Relaxed crystal structures

LiGa(BO3)(OH)·H2O (Cc), relaxed in r2SCAN+rVV10:
{"group": "Cc", "cell": {"a": 4.815, "b": 8.346, "c": 11.596, "beta": 92.06}, "sites": [["Li", "4a", 0, -0.0028, 0], ["Ga", "4a", 0.0068, 0.333, 0.117], ["H", "4a", 0.0341, 0.1207, 0.31], ["H", "4a", 0.1737, 0.394, 0.3035], ["H", "4a", 0.1956, 0.0453, 0.8097], ["B", "4a", 0.0008, 0.3362, 0.5635], ["O", "4a", 0.025, 0.008, 0.3341], ["O", "4a", 0.1389, 0.4792, 0.5569], ["O", "4a", 0.1448, 0.195, 0.5665], ["O", "4a", 0.2167, 0.165, 0.0665], ["O", "4a", 0.5061, 0.1617, 0.7758]]}

Tl2Zr(BO3)2 (R-3m), relaxed in r2SCAN:
{"group": "R-3m", "cell": {"a": 5.309, "c": 19.517}, "sites": [["Tl", "6c", 0, 0, 0.2133], ["Zr", "3a", 0, 0, 0], ["B", "6c", 0, 0, 0.3953], ["O", "18h", 0.1493, 0.8507, 0.6039]]}

Cs2Zr(BO3)2 (R-3m), relaxed in r2SCAN+rVV10:
{"group": "R-3m", "cell": {"a": 5.381, "c": 20.232}, "sites": [["Cs", "6c", 0, 0, 0.2119], ["Zr", "3a", 0, 0, 0], ["B", "6c", 0, 0, 0.3911], ["O", "18h", 0.1481, 0.8519, 0.6075]]}

Be2(BO3)(OH)·H2O (P1), relaxed in r2SCAN+rVV10:
{"group": "P1", "cell": {"a": 4.416, "b": 4.429, "c": 5.245, "alpha": 91.37, "beta": 91.07, "gamma": 119.83}, "sites": [["Be", "1a", 0, 0, 0], ["Be", "1a", 0.3391, 0.6779, 0.2068], ["H", "1a", 0.1255, 0.8635, 0.6098], ["H", "1a", 0.236, 0.4673, 0.5826], ["H", "1a", 0.7478, 0.8675, 0.6069], ["B", "1a", 0.6702, 0.3403, 0.098], ["O", "1a", 0.3459, 0.6979, 0.5125], ["O", "1a", 0.3618, 0.0324, 0.1015], ["O", "1a", 0.6706, 0.6494, 0.1005], ["O", "1a", 0.9792, 0.3396, 0.0916], ["O", "1a", 0.9945, 0.9801, 0.684]]}

Tl2Hf(BO3)2 (R-3m), relaxed in r2SCAN+rVV10:
{"group": "R-3m", "cell": {"a": 5.281, "c": 18.909}, "sites": [["Tl", "6c", 0, 0, 0.2107], ["Hf", "3a", 0, 0, 0], ["B", "6c", 0, 0, 0.3964], ["O", "18h", 0.1501, 0.8499, 0.6026]]}

SrPb2(BO3)2 (P-3), relaxed in r2SCAN+rVV10:
{"group": "P-3", "cell": {"a": 5.107, "c": 8.226}, "sites": [["Sr", "1a", 0, 0, 0], ["Pb", "2d", "1/3", "2/3", 0.3411], ["B", "2d", "1/3", "2/3", 0.8045], ["O", "6g", 0.0579, 0.4033, 0.8064]]}

NH4BAsO4F (Cc), relaxed in r2SCAN+rVV10:
{"group": "Cc", "cell": {"a": 4.403, "b": 8.079, "c": 12.457, "beta": 90.12}, "sites": [["N", "4a", 0, 0.1487, 0], ["H", "4a", 0.0363, 0.1547, 0.0808], ["H", "4a", 0.1777, 0.0856, -0.0357], ["H", "4a", 0.3019, 0.4139, 0.4836], ["H", "4a", 0.4869, 0.2333, 0.4678], ["B", "4a", 0.1107, 0.1601, 0.6946], ["As", "4a", 0.1036, 0.4826, 0.7776], ["O", "4a", 0.2778, 0.3103, 0.727], ["O", "4a", 0.3346, 0.0263, 0.6826], ["O", "4a", 0.3828, 0.3711, 0.2774], ["O", "4a", 0.4838, 0.0306, 0.4025], ["F", "4a", 0.4755, 0.3221, 0.0933]]}

SbBO3 (C2/c), relaxed in r2SCAN+rVV10:
{"group": "C2/c", "cell": {"a": 6.97, "b": 6.917, "c": 11.451, "beta": 98.65}, "sites": [["Sb", "8f", 0.169, 0.1659, 0.1391], ["B", "8f", 0.1049, 0.253, 0.6249], ["O", "8f", 0.0915, 0.2426, 0.9213], ["O", "8f", 0.1767, 0.3976, 0.6992], ["O", "8f", 0.28, 0.3957, 0.4038]]}

Hg3(BO3)2 (R-3c), relaxed in r2SCAN+rVV10:
{"group": "R-3c", "cell": {"a": 8.981, "c": 12.57}, "sites": [["Hg", "18e", 0.3582, 0, 0.25], ["B", "12c", 0, 0, 0.1147], ["O", "36f", 0.0767, 0.176, 0.3856]]}
